Relaxed crystal structures

CaRhAl4 (Pmma), relaxed in r2SCAN:
{"group": "Pmma", "cell": {"a": 7.882, "b": 4.042, "c": 6.92}, "sites": [["Ca", "2e", 0.25, 0, 0.3875], ["Rh", "2e", 0.25, 0, 0.8119], ["Al", "2a", 0, 0, 0], ["Al", "2f", 0.25, 0.5, 0.0489], ["Al", "4j", 0.0637, 0.5, 0.7015]]}

CaIrGa4 (Pmma), relaxed in r2SCAN:
{"group": "Pmma", "cell": {"a": 7.879, "b": 4.001, "c": 6.968}, "sites": [["Ca", "2e", 0.25, 0, 0.3832], ["Ir", "2e", 0.25, 0, 0.8084], ["Ga", "2a", 0, 0, 0], ["Ga", "2f", 0.25, 0.5, 0.0604], ["Ga", "4j", 0.0626, 0.5, 0.6864]]}

MgCoAl4 (Pmma), relaxed in r2SCAN:
{"group": "Pmma", "cell": {"a": 7.789, "b": 3.797, "c": 6.478}, "sites": [["Mg", "2e", 0.25, 0, 0.4059], ["Co", "2e", 0.25, 0, 0.8073], ["Al", "2a", 0, 0, 0], ["Al", "2f", 0.25, 0.5, 0.0544], ["Al", "4j", 0.0683, 0.5, 0.693]]}

MgRhAl4 (Pmma), relaxed in r2SCAN:
{"group": "Pmma", "cell": {"a": 7.981, "b": 3.903, "c": 6.579}, "sites": [["Mg", "2e", 0.25, 0, 0.3984], ["Rh", "2e", 0.25, 0, 0.7984], ["Al", "2a", 0, 0, 0], ["Al", "2f", 0.25, 0.5, 0.0589], ["Al", "4j", 0.0597, 0.5, 0.6922]]}

MgCoGa4 (Pmma), relaxed in r2SCAN:
{"group": "Pmma", "cell": {"a": 7.785, "b": 3.759, "c": 6.454}, "sites": [["Mg", "2e", 0.25, 0, 0.4068], ["Co", "2e", 0.25, 0, 0.8083], ["Ga", "2a", 0, 0, 0], ["Ga", "2f", 0.25, 0.5, 0.0688], ["Ga", "4j", 0.0672, 0.5, 0.6846]]}

CaCoIn4 (Pmma), relaxed in r2SCAN:
{"group": "Pmma", "cell": {"a": 8.554, "b": 4.22, "c": 7.389}, "sites": [["Ca", "2e", 0.25, 0, 0.4008], ["Co", "2e", 0.25, 0, 0.8158], ["In", "2a", 0, 0, 0], ["In", "2f", 0.25, 0.5, 0.0646], ["In", "4j", 0.0702, 0.5, 0.6886]]}

MgCoAl4 (Cmcm), relaxed in r2SCAN:
{"group": "Cmcm", "cell": {"a": 3.725, "b": 14.491, "c": 7.13}, "sites": [["Mg", "4c", 0, 0.1247, 0.25], ["Co", "4c", 0, 0.7606, 0.25], ["Al", "4c", 0, 0.9229, 0.25], ["Al", "4b", 0, 0.5, 0], ["Al", "8f", 0, 0.3114, 0.0579]]}

MgCoB4 (Cmmm), relaxed in LDA:
{"group": "Cmmm", "cell": {"a": 7.037, "b": 9.014, "c": 3.068}, "sites": [["Mg", "4i", 0, 0.3016, 0], ["Co", "4g", 0.1807, 0, 0], ["B", "4j", 0, 0.0926, 0.5], ["B", "4h", 0.3765, 0, 0.5], ["B", "8q", 0.223, 0.1582, 0.5]]}

MgRhB4 (Cmmm), relaxed in LDA:
{"group": "Cmmm", "cell": {"a": 7.165, "b": 9.084, "c": 3.346}, "sites": [["Mg", "4i", 0, 0.3019, 0], ["Rh", "4g", 0.1899, 0, 0], ["B", "4j", 0, 0.0941, 0.5], ["B", "4h", 0.3808, 0, 0.5], ["B", "8q", 0.2218, 0.1606, 0.5]]}

CaCoB4 (Cmmm), relaxed in LDA:
{"group": "Cmmm", "cell": {"a": 7.184, "b": 9.216, "c": 3.22}, "sites": [["Ca", "4i", 0, 0.3015, 0], ["Co", "4g", 0.1759, 0, 0], ["B", "4j", 0, 0.0899, 0.5], ["B", "4h", 0.3684, 0, 0.5], ["B", "8q", 0.2208, 0.1553, 0.5]]}

MgRhIn4 (Pmma), relaxed in r2SCAN:
{"group": "Pmma", "cell": {"a": 8.911, "b": 4.154, "c": 7.149}, "sites": [["Mg", "2e", 0.25, 0, 0.4283], ["Rh", "2e", 0.25, 0, 0.8015], ["In", "2a", 0, 0, 0], ["In", "2f", 0.25, 0.5, 0.09], ["In", "4j", 0.0665, 0.5, 0.6832]]}
